Relaxed crystal structures

V3SnSb2 (P21/m), relaxed in r2SCAN:
{"group": "P2_1/m", "cell": {"a": 6.817, "b": 5.755, "c": 7.255, "beta": 117.16}, "sites": [["V", "2a", 0, 0, 0], ["V", "4f", 0.3436, 0.0023, 0.6728], ["Sn", "2e", 0.0186, 0.25, 0.3427], ["Sb", "2e", 0.3446, 0.25, 0.9983], ["Sb", "2e", 0.6915, 0.25, 0.6658]]}
